Relaxed point defects in Co3InSnS2 (R-3m)

Each is one defect in a periodic cell, named by the atoms that it adds and removes. Nearby atoms may have rearranged, and its site needn't be the most stable one. Unless it was free, the lattice is the bulk crystal's, which may come from another functional.

One interstitial H atom (Co24HIn8S16Sn8, atomic moments summing to 1.2 μB), loosely relaxed in r2SCAN:
57
Lattice="-5.2516 -9.096 0 -10.5032 0 0 -5.2516 -3.032 -9.0184" pbc="T T T"
In -13.143 -7.578 -8.999
In -7.878 -7.57 -9.013
In -5.267 -3.026 -9.001
S -18.372 -10.581 -8.292
S -13.119 -10.595 -8.276
S -15.777 -6.066 -8.278
S -10.48 -6.056 -8.294
Sn -13.041 -4.487 -6.97
Co -19.674 -11.365 -6.771
Co -14.425 -11.35 -6.752
Co -11.796 -11.361 -6.767
Co -17.041 -11.331 -6.777
Sn -15.737 -9.072 -6.767
Co -13.119 -9.069 -6.763
Sn -10.509 -9.089 -6.766
Co -7.881 -9.085 -6.755
Co -11.81 -6.79 -6.772
Co -9.193 -6.814 -6.756
Co -10.469 -4.526 -6.776
Sn -7.861 -4.527 -6.772
Co -14.445 -6.797 -6.736
Co -6.582 -6.82 -6.745
Co -5.239 -4.552 -6.723
H -14.652 -5.41 -5.942
S -13.108 -7.561 -5.241
S -7.903 -7.581 -5.226
S -10.498 -3.016 -5.241
S -5.237 -3.002 -5.238
In -13.114 -10.592 -4.515
In -10.529 -6.038 -4.508
In -13.132 -1.532 -4.508
In -5.411 -6.132 -4.432
S -15.759 -9.092 -3.764
S -10.498 -9.079 -3.771
S -13.142 -4.545 -3.777
S -7.89 -4.534 -3.761
Co -11.814 -9.84 -2.253
Sn -13.133 -7.565 -2.272
Sn -10.516 -3.025 -2.258
Sn -5.251 -3.023 -2.27
Co -6.572 -9.85 -2.247
Co -14.45 -9.842 -2.241
Co -9.194 -9.847 -2.247
Co -10.509 -7.567 -2.245
Sn -7.896 -7.577 -2.193
Co -5.263 -7.58 -2.228
Co -11.829 -5.294 -2.248
Co -9.204 -5.293 -2.243
Co -6.584 -5.294 -2.222
Co -3.948 -5.299 -2.247
Co -7.883 -3.025 -2.238
Co -2.632 -3.031 -2.248
S -5.254 -6.053 -0.715
S -10.517 -6.048 -0.721
S -7.874 -1.499 -0.736
S -2.629 -1.515 -0.723
In -10.463 -9.062 -0.002

One interstitial H atom (Co57HIn19S38Sn19, charge +1), relaxed in r2SCAN:
134
Lattice="0 0 -13.5276 7.8774 10.612 4.5092 13.129 -1.516 -4.5092" pbc="T T T"
Co 11.801 -0.764 -15.807
Co 9.163 -0.731 -15.807
Sn 13.123 1.517 -15.793
S 13.11 -1.501 -14.273
S 10.505 3.025 -14.259
S 15.748 3.026 -14.27
In 5.247 0.002 -13.528
In 10.495 -0.021 -13.534
In 13.127 4.542 -13.53
S 2.621 1.509 -12.796
S 7.874 1.515 -12.792
S 13.125 1.514 -12.798
S 15.725 6.06 -12.808
Sn 18.28 7.636 -11.502
Sn 13.127 -1.516 -11.275
Co 1.295 0.747 -11.286
Co 3.929 0.755 -11.272
Co 6.559 0.757 -11.276
Co 9.187 0.755 -11.278
Co 11.815 0.756 -11.278
Co 14.441 0.76 -11.28
Co 2.617 3.021 -11.277
Sn 5.248 3.029 -11.276
Co 7.875 3.03 -11.271
Sn 10.5 3.028 -11.276
Co 13.125 3.032 -11.278
Sn 15.746 3.036 -11.285
Co 6.56 5.304 -11.272
Co 9.188 5.305 -11.272
Co 11.816 5.303 -11.275
Co 14.437 5.306 -11.273
Co 17.063 5.319 -11.298
Co 10.499 7.582 -11.272
Sn 13.113 7.584 -11.271
Co 15.716 7.589 -11.297
S 5.248 0.002 -9.756
S 10.501 0 -9.758
S 7.874 4.549 -9.753
S 13.128 4.546 -9.757
S 10.497 9.099 -9.753
S 15.748 9.099 -9.768
In 2.621 1.516 -9.021
In 7.874 1.518 -9.023
In 13.128 1.518 -9.025
In 5.24 6.053 -9.033
In 10.51 6.06 -9.024
In 15.767 6.081 -9.026
S 13.128 -1.515 -8.284
S 5.251 3.039 -8.288
S 10.501 3.031 -8.288
S 15.754 3.036 -8.289
S 7.896 7.568 -8.289
S 13.132 7.583 -8.287
S 18.394 7.572 -8.288
Co 2.627 0.01 -6.763
Sn 5.248 0.006 -6.767
Co 7.869 0.008 -6.772
Sn 10.498 0.004 -6.783
Co 13.126 0.004 -6.771
Co 3.94 2.287 -6.768
Co 6.559 2.285 -6.765
Co 9.189 2.275 -6.768
Co 11.814 2.277 -6.771
Co 14.441 2.278 -6.77
Sn 7.884 4.543 -6.763
Co 10.509 4.546 -6.77
Sn 13.135 4.549 -6.776
Co 5.25 4.569 -6.777
Co 15.757 4.552 -6.771
Co 9.2 6.816 -6.757
Co 11.822 6.819 -6.77
Co 14.444 6.826 -6.77
Co 17.075 6.824 -6.764
Sn 10.513 9.092 -6.764
Co 13.131 9.096 -6.765
Sn 15.757 9.096 -6.769
Co 18.382 9.089 -6.765
Co 6.565 6.839 -6.746
Co 7.865 9.086 -6.745
H 6.773 8.217 -5.939
S 13.126 1.522 -5.252
S 5.228 6.073 -5.255
S 2.625 1.528 -5.249
S 7.872 1.523 -5.249
S 10.526 6.052 -5.246
S 15.754 6.067 -5.249
In 13.131 -1.502 -4.524
In 5.247 3.04 -4.511
In 10.504 3.032 -4.511
In 15.749 3.033 -4.516
In 13.134 7.582 -4.511
In 18.376 7.582 -4.511
In 8.036 7.49 -4.42
S 5.239 0.009 -3.775
S 10.492 0.025 -3.79
S 7.88 4.541 -3.762
S 13.124 4.548 -3.775
S 10.511 9.101 -3.764
S 15.748 9.101 -3.778
Co 6.548 -0.748 -2.256
Sn 2.621 1.522 -2.26
Co 5.242 1.523 -2.256
Co 10.502 1.516 -2.253
Co 3.936 3.796 -2.258
Co 6.56 3.792 -2.251
Co 11.815 3.787 -2.253
Co 14.439 3.785 -2.262
Co 17.061 3.783 -2.262
Sn 5.252 6.068 -2.254
Co 13.13 6.062 -2.254
Sn 15.75 6.063 -2.271
Co 18.375 6.058 -2.255
Co 14.438 8.341 -2.26
Co 17.056 8.345 -2.26
Co 19.694 8.343 -2.256
Sn 7.865 1.526 -2.249
Co 9.193 3.783 -2.248
Co 7.885 6.052 -2.227
Sn 10.515 6.059 -2.207
Co 6.57 8.335 -2.248
Co 9.204 8.342 -2.227
Co 11.821 8.341 -2.25
S 18.371 7.585 -0.756
S 5.243 3.037 -0.736
S 7.877 7.581 -0.721
S 13.131 7.581 -0.736
In 7.876 4.537 0.008
In 10.508 9.105 0.006
In 15.714 9.12 -0.017
S 5.248 6.06 0.735
S 10.502 6.062 0.739
Sn 7.875 7.58 2.234
Co 9.186 9.857 2.255
Co 11.807 9.86 2.255

Cd in place of one In atom (CdCo57In18S38Sn19, charge -1), relaxed in r2SCAN:
133
Lattice="0 0 -13.5276 7.8774 10.612 4.5092 13.129 -1.516 -4.5092" pbc="T T T"
Co 9.19 -0.757 -15.779
Sn 13.13 1.502 -15.779
Co 11.807 -0.751 -15.726
S 10.5 3.033 -14.266
S 15.756 3.032 -14.264
In 5.242 -0.001 -13.528
In 10.503 0.001 -13.524
In 13.13 4.545 -13.526
S 2.601 1.501 -12.778
S 7.875 1.518 -12.793
S 13.13 1.518 -12.786
S 15.759 6.066 -12.786
Co 3.941 0.758 -11.274
Co 6.565 0.76 -11.275
Co 9.189 0.76 -11.278
Co 11.815 0.761 -11.273
Co 14.445 0.76 -11.274
Co 2.626 3.032 -11.271
Sn 5.248 3.033 -11.281
Co 7.875 3.035 -11.276
Sn 10.501 3.037 -11.272
Co 13.13 3.032 -11.268
Sn 15.758 3.034 -11.272
Co 6.566 5.311 -11.274
Co 9.188 5.312 -11.273
Co 11.818 5.306 -11.271
Co 14.444 5.308 -11.27
Co 17.071 5.31 -11.27
Co 10.504 7.579 -11.271
Sn 13.129 7.583 -11.263
Co 15.76 7.58 -11.27
Sn 18.393 7.589 -11.268
Co 1.323 0.763 -11.219
S 5.252 0.003 -9.757
S 10.5 0.003 -9.76
S 7.876 4.552 -9.759
S 13.13 4.551 -9.753
S 10.478 9.111 -9.766
S 15.753 9.099 -9.754
S 0.001 0.001 -9.721
In 2.627 1.514 -9.017
In 7.879 1.515 -9.021
In 13.132 1.513 -9.02
In 5.256 6.075 -9.019
In 10.498 6.072 -9.016
In 15.756 6.066 -9.016
S 5.256 3.032 -8.283
S 10.505 3.033 -8.281
S 15.754 3.033 -8.278
S 7.877 7.608 -8.268
S 13.126 7.581 -8.277
S 18.377 7.579 -8.277
Sn 0.001 -0.001 -6.762
Co 2.629 -0.002 -6.764
Sn 5.256 -0.002 -6.763
Co 7.883 -0.001 -6.765
Sn 10.517 -0.008 -6.767
Co 13.129 0.01 -6.815
Co 3.94 2.272 -6.77
Co 6.568 2.273 -6.765
Co 9.193 2.27 -6.766
Co 11.817 2.274 -6.766
Co 14.443 2.276 -6.762
Co 5.253 4.546 -6.765
Co 10.503 4.548 -6.763
Sn 13.126 4.546 -6.754
Sn 7.88 4.55 -6.773
Co 15.753 4.55 -6.761
Co 6.564 6.82 -6.763
Co 9.19 6.821 -6.763
Co 11.813 6.826 -6.761
Co 14.438 6.823 -6.761
Co 17.066 6.824 -6.759
Sn 10.489 9.104 -6.767
Co 13.123 9.097 -6.763
Sn 15.749 9.098 -6.763
Co 18.377 9.097 -6.764
Co 7.876 9.086 -6.71
S 2.629 1.517 -5.252
S 13.128 1.488 -5.258
S 7.881 1.514 -5.249
S 5.252 6.062 -5.247
S 10.501 6.064 -5.246
S 15.751 6.065 -5.244
Cd 13.124 -1.514 -4.508
In 5.247 3.028 -4.511
In 10.511 3.021 -4.51
In 15.748 3.023 -4.506
In 7.879 7.581 -4.507
In 13.125 7.582 -4.506
In 18.383 7.58 -4.511
S 5.252 -0.003 -3.771
S 10.529 -0.015 -3.758
S 7.877 4.544 -3.775
S 13.13 4.544 -3.767
S 10.507 9.092 -3.767
S 15.753 9.093 -3.771
Co 6.565 -0.758 -2.254
Co 5.247 1.515 -2.255
Sn 7.878 1.512 -2.264
Co 10.502 1.517 -2.254
Co 3.935 3.786 -2.253
Co 6.563 3.788 -2.258
Co 9.188 3.789 -2.257
Co 11.818 3.785 -2.253
Co 14.44 3.786 -2.251
Sn 5.248 6.061 -2.253
Co 7.876 6.063 -2.261
Sn 10.505 6.059 -2.254
Co 13.13 6.061 -2.25
Co 18.379 6.064 -2.254
Co 6.562 8.335 -2.256
Co 9.192 8.334 -2.255
Co 14.441 8.336 -2.251
Co 17.066 8.337 -2.256
Co 19.683 8.333 -2.307
Sn 2.612 1.508 -2.249
Sn 15.758 6.062 -2.245
Co 11.816 8.336 -2.248
S 5.249 3.031 -0.74
S 7.876 7.577 -0.742
S 13.131 7.579 -0.733
S 18.404 7.596 -0.749
In 7.876 4.552 -0.002
In 10.501 9.097 -0.001
In 15.768 9.096 0.002
S 5.25 6.064 0.738
S 10.505 6.064 0.739
S 7.879 10.611 0.707
Co 9.199 9.848 2.205
Co 3.938 5.306 2.255
Sn 7.875 7.597 2.26
Co 11.817 9.853 2.255

One S vacancy (Co57In19S37Sn19, charge -2), relaxed in r2SCAN:
132
Lattice="0 0 -13.5276 7.8774 10.612 4.5092 13.129 -1.516 -4.5092" pbc="T T T"
Co 9.189 -0.762 -15.788
Co 11.895 -0.805 -15.845
Sn 13.128 1.455 -15.663
S 10.498 3.026 -14.265
S 15.76 3.03 -14.261
In 10.587 -0.049 -13.564
In 5.239 -0.004 -13.528
In 13.131 4.555 -13.53
S 2.604 1.505 -12.755
S 7.879 1.512 -12.801
S 13.13 1.524 -12.794
S 15.772 6.073 -12.789
Co 1.227 0.709 -11.328
Co 3.937 0.759 -11.278
Co 6.565 0.759 -11.28
Co 9.194 0.753 -11.292
Co 11.818 0.757 -11.289
Co 14.441 0.756 -11.289
Co 2.623 3.035 -11.276
Sn 5.249 3.032 -11.27
Co 7.878 3.027 -11.28
Sn 10.5 3.032 -11.286
Co 13.13 3.03 -11.276
Sn 15.762 3.039 -11.285
Co 6.567 5.303 -11.279
Co 9.19 5.304 -11.279
Co 11.818 5.305 -11.279
Co 14.447 5.31 -11.279
Co 17.082 5.32 -11.268
Co 10.505 7.58 -11.284
Sn 13.134 7.581 -11.272
Co 15.77 7.584 -11.267
Sn 18.433 7.61 -11.155
S 5.249 0.009 -9.756
S 10.5 0.003 -9.774
S 7.878 4.547 -9.761
S 13.131 4.554 -9.761
S 10.491 9.1 -9.769
S 15.756 9.103 -9.753
In 2.547 1.472 -9.053
In 7.878 1.519 -9.029
In 13.13 1.537 -9.029
In 5.256 6.078 -9.023
In 10.501 6.076 -9.021
In 15.746 6.061 -9.022
S 5.245 3.032 -8.29
S 10.5 3.037 -8.288
S 15.76 3.034 -8.291
S 7.88 7.6 -8.251
S 13.111 7.589 -8.28
S 18.375 7.576 -8.286
Co 2.624 0.001 -6.781
Sn 5.254 0.003 -6.779
Co 7.876 0.005 -6.774
Sn 10.503 0.005 -6.774
Co 13.131 0.01 -6.802
Co 3.937 2.275 -6.777
Co 6.563 2.276 -6.773
Co 9.186 2.277 -6.77
Co 11.818 2.276 -6.773
Co 14.444 2.275 -6.773
Co 5.255 4.548 -6.769
Co 15.755 4.547 -6.768
Sn 7.88 4.554 -6.761
Co 10.502 4.55 -6.767
Sn 13.124 4.552 -6.765
Co 6.564 6.822 -6.77
Co 9.193 6.825 -6.766
Co 11.804 6.835 -6.758
Co 14.436 6.825 -6.771
Co 17.068 6.822 -6.77
Co 13.111 9.102 -6.76
Sn 15.747 9.099 -6.78
Co 18.385 9.096 -6.781
Co 7.878 9.195 -6.823
Sn 0.001 0 -6.621
Sn 10.451 9.127 -6.645
S 2.628 1.519 -5.263
S 7.877 1.516 -5.252
S 13.13 1.507 -5.261
S 15.751 6.064 -5.252
S 5.259 6.063 -5.245
S 10.498 6.063 -5.242
In 13.126 -1.515 -4.579
In 5.255 3.03 -4.516
In 10.514 3.026 -4.512
In 15.744 3.026 -4.51
In 13.135 7.575 -4.513
In 18.365 7.569 -4.521
In 7.879 7.671 -4.546
S 0.001 0.001 -3.801
S 5.256 -0.001 -3.779
S 13.129 4.529 -3.77
S 7.879 4.551 -3.782
S 10.509 9.092 -3.776
S 15.752 9.096 -3.781
S 10.518 -0.012 -3.743
Co 6.565 -0.757 -2.257
Sn 2.626 1.516 -2.262
Co 5.252 1.516 -2.257
Co 10.504 1.515 -2.261
Co 3.942 3.787 -2.259
Co 6.566 3.79 -2.261
Co 9.19 3.787 -2.262
Sn 5.255 6.061 -2.267
Co 7.88 6.067 -2.271
Sn 10.505 6.053 -2.268
Co 13.131 6.058 -2.259
Sn 15.755 6.059 -2.257
Co 18.378 6.066 -2.267
Co 6.569 8.339 -2.273
Co 9.19 8.34 -2.27
Co 11.816 8.337 -2.26
Co 14.443 8.337 -2.26
Co 17.068 8.343 -2.263
Co 19.689 8.336 -2.294
Sn 7.881 1.513 -2.249
Co 11.823 3.77 -2.249
Co 14.437 3.775 -2.247
S 7.878 7.575 -0.754
S 18.392 7.586 -0.753
S 5.254 3.033 -0.739
S 13.133 7.577 -0.743
In 7.876 4.546 -0.008
In 10.519 9.085 -0.01
In 15.768 9.091 -0.002
S 5.251 6.058 0.73
S 10.503 6.06 0.728
Sn 7.876 7.577 2.245
Co 9.196 9.849 2.217
Co 11.815 9.854 2.247
Co 3.937 5.305 2.252

One S vacancy (Co24In8S15Sn8), relaxed in HSE06:
55
Lattice="-5.2516 -9.096 0 -10.5032 0 0 -5.2516 -3.032 -9.0184" pbc="T T T"
In -15.753 -12.106 -8.998
In -18.366 -7.591 -9.001
In -13.143 -7.593 -9.003
S -10.498 -6.064 -8.272
S -18.385 -10.623 -8.244
S -13.116 -10.629 -8.237
S -15.755 -6.053 -8.243
Co -11.818 -6.826 -6.756
Co -9.183 -6.824 -6.753
Co -10.499 -4.543 -6.754
Co -5.247 -4.445 -6.814
Co -6.47 -2.323 -6.808
Co -4.03 -2.327 -6.822
Sn -15.754 -9.097 -6.716
Co -13.129 -9.1 -6.745
Co -7.875 -9.1 -6.745
Co -14.439 -6.814 -6.739
Co -6.565 -6.817 -6.736
Sn -13.158 -4.533 -6.653
Co -11.823 -2.284 -6.738
Co -9.186 -2.283 -6.735
Sn -10.502 -9.134 -6.647
Sn -7.836 -4.527 -6.636
S -13.125 -7.58 -5.219
S -7.882 -7.584 -5.218
S -10.508 -3.039 -5.215
In -10.506 -6.065 -4.517
In -5.25 -6 -4.53
In -7.818 -1.55 -4.532
In -2.688 -1.553 -4.533
S -15.752 -9.099 -3.813
S -10.504 -9.103 -3.783
S -13.137 -4.548 -3.784
S -7.87 -4.548 -3.783
Co -17.071 -9.858 -2.29
Co -14.438 -9.858 -2.29
Co -9.187 -9.854 -2.263
Co -15.755 -7.577 -2.292
Sn -13.133 -7.58 -2.299
Co -10.502 -7.577 -2.257
Sn -7.872 -7.579 -2.302
Co -11.818 -5.306 -2.263
Co -9.188 -5.307 -2.263
Co -6.554 -5.302 -2.264
Co -3.947 -5.305 -2.259
Co -13.13 -3.028 -2.267
Sn -10.502 -3.032 -2.306
Co -7.871 -3.027 -2.269
Co -6.568 -0.76 -2.259
Sn -5.247 -3.028 -2.045
S -10.505 -6.052 -0.732
S -5.255 -6.084 -0.736
S -7.894 -1.511 -0.737
S -2.614 -1.509 -0.738
In -15.758 -9.099 -0.081

One S vacancy (Co24In8S15Sn8, charge -2), loosely relaxed in HSE06:
55
Lattice="-5.2516 -9.096 0 -10.5032 0 0 -5.2516 -3.032 -9.0184" pbc="T T T"
In -15.747 -12.096 -8.992
In -18.359 -7.59 -8.997
In -13.152 -7.599 -8.992
S -13.13 -10.62 -8.272
S -15.756 -6.072 -8.288
S -10.497 -6.062 -8.28
S -18.385 -10.628 -8.247
Co -15.727 -4.481 -6.85
Co -13.126 -9.095 -6.762
Co -14.445 -6.812 -6.764
Co -11.812 -6.822 -6.762
Co -9.18 -6.818 -6.758
Co -6.574 -6.816 -6.757
Co -10.493 -4.542 -6.758
Co -6.487 -2.3 -6.805
Co -4.026 -2.322 -6.817
Sn -10.518 -9.154 -6.655
Sn -15.736 -9.091 -6.734
Co -7.873 -9.094 -6.749
Sn -13.18 -4.532 -6.655
Sn -7.801 -4.5 -6.659
Co -11.818 -2.285 -6.737
Co -9.188 -2.285 -6.747
S -13.138 -7.576 -5.238
S -7.877 -7.575 -5.225
S -10.496 -3.036 -5.221
In -5.242 -5.958 -4.567
In -7.794 -1.557 -4.565
In -2.707 -1.565 -4.55
In -10.514 -6.067 -4.531
S -15.753 -9.097 -3.82
S -10.506 -9.097 -3.792
S -13.127 -4.552 -3.788
S -7.874 -4.55 -3.778
Co -14.439 -9.858 -2.29
Co -11.818 -9.852 -2.266
Co -17.072 -9.85 -2.294
Co -9.19 -9.846 -2.269
Co -15.756 -7.57 -2.294
Sn -13.14 -7.59 -2.304
Co -10.515 -7.571 -2.266
Sn -7.874 -7.572 -2.253
Co -14.44 -5.31 -2.265
Co -11.822 -5.315 -2.26
Co -9.201 -5.31 -2.266
Co -6.552 -5.294 -2.261
Co -13.121 -3.038 -2.269
Sn -10.498 -3.028 -2.277
Co -7.867 -3.028 -2.269
Sn -5.24 -3.024 -2.063
S -10.505 -6.061 -0.734
S -5.252 -6.078 -0.74
S -7.89 -1.51 -0.743
S -2.617 -1.508 -0.747
In -15.778 -9.109 -0.046

One In vacancy (Co36In11S24Sn12, net moment 3 μB), relaxed in r2SCAN:
83
Lattice="-10.5032 0 0 5.2516 -9.096 0 -15.7547 9.096 13.5276" pbc="T T T"
In -2.626 -4.548 0
In 2.626 -4.548 0
In -5.252 0 0
S -2.707 -7.627 0.74
S 2.707 -7.627 0.74
S -5.252 -3.032 0.716
S 0 -2.938 0.74
Co -7.872 -6.076 2.238
Sn -5.252 -6.05 2.181
Co -2.631 -6.076 2.238
Sn 0 -6.064 2.203
Co -9.198 -3.779 2.238
Co -6.566 -3.791 2.234
Co -3.937 -3.791 2.234
Co -1.305 -3.779 2.238
Sn -7.865 -1.523 2.181
Co -5.252 -1.514 2.234
Sn -2.638 -1.523 2.181
Co -6.578 0.759 2.238
Co -3.925 0.759 2.238
Co -10.503 -1.492 2.335
Co -11.795 0.746 2.335
Co -9.211 0.746 2.335
S -7.881 -4.55 3.754
S -2.622 -4.55 3.754
S -5.252 0.005 3.754
S -10.503 0 3.865
In -10.503 -3.05 4.53
In -5.252 -3.032 4.502
In -13.144 1.525 4.53
In -7.862 1.525 4.53
S -13.133 -1.519 5.242
S -7.873 -1.519 5.242
S -15.755 3.032 5.237
S -10.503 3.037 5.242
Co -5.252 -4.545 6.763
Co -11.818 -2.277 6.764
Co -9.188 -2.277 6.764
Co -6.562 -2.275 6.763
Co -3.941 -2.275 6.763
Co -13.133 0 6.764
Sn -10.503 0 6.764
Co -7.874 0 6.764
Sn -5.252 0 6.764
Co -17.065 2.275 6.765
Co -14.444 2.275 6.765
Co -11.818 2.277 6.764
Co -9.188 2.277 6.764
Co -15.755 4.545 6.765
Sn -13.129 4.548 6.764
Sn -7.877 4.548 6.764
S -10.503 -3.037 8.286
S -5.252 -3.032 8.29
S -13.133 1.519 8.286
S -7.873 1.519 8.286
In -13.144 -1.525 8.997
In -7.862 -1.525 8.997
In -15.755 3.032 9.025
In -10.503 3.05 8.997
S -10.503 0 9.662
S -15.755 -0.005 9.774
S -18.384 4.55 9.774
S -13.125 4.55 9.774
Co -11.795 -0.746 11.192
Co -9.211 -0.746 11.192
Co -10.503 1.492 11.192
Co -17.081 -0.759 11.29
Co -14.428 -0.759 11.29
Sn -18.369 1.523 11.347
Co -15.755 1.514 11.294
Sn -13.141 1.523 11.347
Co -19.701 3.779 11.29
Co -17.07 3.791 11.294
Co -14.44 3.791 11.294
Co -11.808 3.779 11.29
Sn -21.006 6.064 11.324
Co -18.375 6.076 11.29
Sn -15.755 6.05 11.347
Co -13.135 6.076 11.29
S -21.006 2.938 12.788
S -15.755 3.032 12.812
S -23.713 7.627 12.788
S -18.299 7.627 12.788

P in place of one S atom (Co57In19PS37Sn19, charge -1), relaxed in r2SCAN:
133
Lattice="0 0 -13.5276 7.8774 10.612 4.5092 13.129 -1.516 -4.5092" pbc="T T T"
Co 9.187 -0.756 -15.793
Co 11.804 -0.752 -15.767
Sn 13.128 1.499 -15.77
S 10.499 3.026 -14.267
S 15.757 3.026 -14.265
In -0.001 0.001 -13.499
In 5.247 0.003 -13.53
In 10.537 -0.02 -13.538
In 13.128 4.552 -13.524
S 2.631 1.519 -12.813
S 7.882 1.511 -12.794
S 13.13 1.54 -12.786
S 15.757 6.065 -12.787
Co 1.324 0.765 -11.259
Co 3.941 0.76 -11.283
Co 6.566 0.756 -11.275
Co 9.194 0.755 -11.275
Co 11.816 0.764 -11.277
Co 14.441 0.764 -11.276
Co 2.628 3.034 -11.283
Sn 5.251 3.031 -11.276
Co 7.878 3.03 -11.278
Sn 10.502 3.031 -11.273
Co 13.129 3.041 -11.261
Sn 15.756 3.033 -11.27
Co 6.564 5.305 -11.28
Co 9.19 5.304 -11.278
Co 11.815 5.31 -11.271
Co 14.442 5.309 -11.269
Co 17.07 5.31 -11.269
Co 10.501 7.581 -11.274
Sn 13.128 7.583 -11.273
Co 15.759 7.581 -11.269
Sn 18.395 7.589 -11.26
S 5.246 0.007 -9.757
S 10.515 -0.006 -9.759
S 7.876 4.547 -9.761
S 15.758 9.103 -9.757
P 0 0.002 -9.738
S 13.126 4.556 -9.749
S 10.508 9.094 -9.75
In 2.591 1.497 -9.029
In 7.88 1.514 -9.023
In 13.128 1.487 -9.018
In 5.256 6.067 -9.02
In 10.498 6.069 -9.019
In 15.751 6.063 -9.015
S 5.245 3.029 -8.285
S 10.506 3.031 -8.284
S 15.752 3.032 -8.283
S 7.877 7.574 -8.303
S 13.126 7.581 -8.278
S 18.359 7.568 -8.277
Sn 0 0.001 -7.031
Co 2.629 -0.003 -6.769
Sn 5.25 0.001 -6.764
Co 7.875 0.001 -6.769
Co 3.934 2.272 -6.766
Co 6.562 2.274 -6.769
Co 9.188 2.275 -6.77
Co 11.815 2.272 -6.765
Co 14.441 2.272 -6.765
Co 5.249 4.548 -6.767
Sn 7.876 4.549 -6.768
Co 10.503 4.548 -6.765
Sn 13.126 4.547 -6.764
Co 15.752 4.546 -6.762
Co 6.564 6.82 -6.774
Co 9.19 6.82 -6.774
Co 11.812 6.826 -6.759
Co 14.439 6.821 -6.76
Co 17.06 6.819 -6.752
Sn 10.488 9.105 -6.753
Co 13.124 9.097 -6.76
Sn 15.753 9.097 -6.761
Co 18.375 9.093 -6.768
Sn 10.503 0 -6.747
Co 13.128 -0.003 -6.746
Co 7.877 9.084 -6.749
S 7.875 1.519 -5.252
S 2.612 1.509 -5.249
S 13.128 1.523 -5.241
S 5.258 6.066 -5.248
S 10.495 6.066 -5.247
S 15.749 6.06 -5.24
In 5.248 3.031 -4.514
In 10.503 3.027 -4.511
In 15.752 3.025 -4.51
In 7.877 7.62 -4.519
In 13.131 7.579 -4.506
In 18.406 7.595 -4.509
S 0 -0.001 -3.76
S 5.249 -0.002 -3.775
S 10.499 0.002 -3.795
S 13.129 4.544 -3.769
S 7.879 4.555 -3.775
S 10.524 9.083 -3.768
S 15.756 9.094 -3.774
Co 6.562 -0.758 -2.256
Co 5.253 1.517 -2.26
Sn 7.878 1.517 -2.259
Co 10.5 1.517 -2.266
Co 3.94 3.792 -2.26
Co 6.565 3.793 -2.259
Co 9.191 3.793 -2.257
Co 11.817 3.786 -2.251
Sn 5.252 6.065 -2.254
Co 7.878 6.07 -2.256
Sn 10.503 6.063 -2.252
Co 13.131 6.062 -2.251
Sn 15.756 6.063 -2.255
Co 18.382 6.065 -2.256
Co 6.558 8.336 -2.259
Co 9.195 8.336 -2.258
Co 14.444 8.338 -2.253
Co 17.069 8.339 -2.256
Sn 2.624 1.516 -2.238
Co 14.44 3.785 -2.25
Co 11.822 8.334 -2.242
Co 19.696 8.34 -2.236
S 5.253 3.033 -0.742
S 7.876 7.597 -0.74
S 13.135 7.579 -0.73
S 18.374 7.578 -0.732
In 7.877 4.552 -0.004
In 10.477 9.111 0
In 15.76 9.098 -0.001
S 5.25 6.067 0.734
S 10.504 6.066 0.735
Co 3.939 5.307 2.254
Sn 7.877 7.582 2.27
Co 9.186 9.856 2.273
Co 11.814 9.855 2.253

Fe in place of one Co atom (Co23FeIn8S16Sn8, charge -1, atomic moments summing to 2.1 μB), loosely relaxed in r2SCAN:
56
Lattice="-5.2516 -9.096 0 -10.5032 0 0 -5.2516 -3.032 -9.0184" pbc="T T T"
In -7.886 -7.599 -8.997
S -18.38 -10.612 -8.291
S -13.131 -10.612 -8.289
S -15.754 -6.068 -8.287
S -10.505 -6.067 -8.286
Co -17.067 -11.368 -6.77
Co -14.442 -11.369 -6.766
Co -11.818 -11.369 -6.768
Co -9.194 -11.37 -6.771
Sn -15.762 -9.1 -6.752
Co -13.13 -9.097 -6.766
Sn -10.498 -9.094 -6.78
Co -7.879 -9.097 -6.766
Co -14.443 -6.825 -6.763
Co -11.819 -6.825 -6.766
Co -9.194 -6.825 -6.762
Co -6.564 -6.824 -6.761
Sn -7.885 -4.55 -6.759
Sn -13.124 -4.547 -6.774
Co -10.505 -4.549 -6.766
Co -5.253 -4.549 -6.766
S -13.13 -7.581 -5.243
S -7.881 -7.581 -5.241
S -10.504 -3.031 -5.246
S -5.255 -3.029 -5.245
In -18.374 -10.595 -4.535
In -10.496 -6.07 -4.512
In -5.264 -6.079 -4.503
In -7.886 -1.523 -4.508
S -15.758 -9.103 -3.778
S -10.504 -9.104 -3.778
S -13.133 -4.56 -3.802
S -7.88 -4.557 -3.782
Co -14.437 -9.845 -2.258
Co -11.821 -9.848 -2.259
Sn -13.14 -7.57 -2.256
Co -10.505 -7.581 -2.257
Sn -7.869 -7.591 -2.258
Co -5.253 -7.581 -2.257
Co -11.814 -5.287 -2.265
Co -9.188 -5.314 -2.255
Co -6.572 -5.316 -2.256
Co -3.946 -5.285 -2.263
Sn -10.451 -3.028 -2.273
Co -7.879 -3.033 -2.257
Fe -2.627 -3.033 -2.257
Co -11.811 -0.78 -2.251
Sn -5.306 -3.037 -2.241
Co -3.944 -0.778 -2.249
S -10.505 -6.057 -0.736
S -5.252 -6.058 -0.736
S -7.877 -1.508 -0.732
S -2.624 -1.505 -0.711
In -15.745 -9.082 -0.01
In -10.513 -9.091 -0.002
In -7.871 -4.543 -0.006
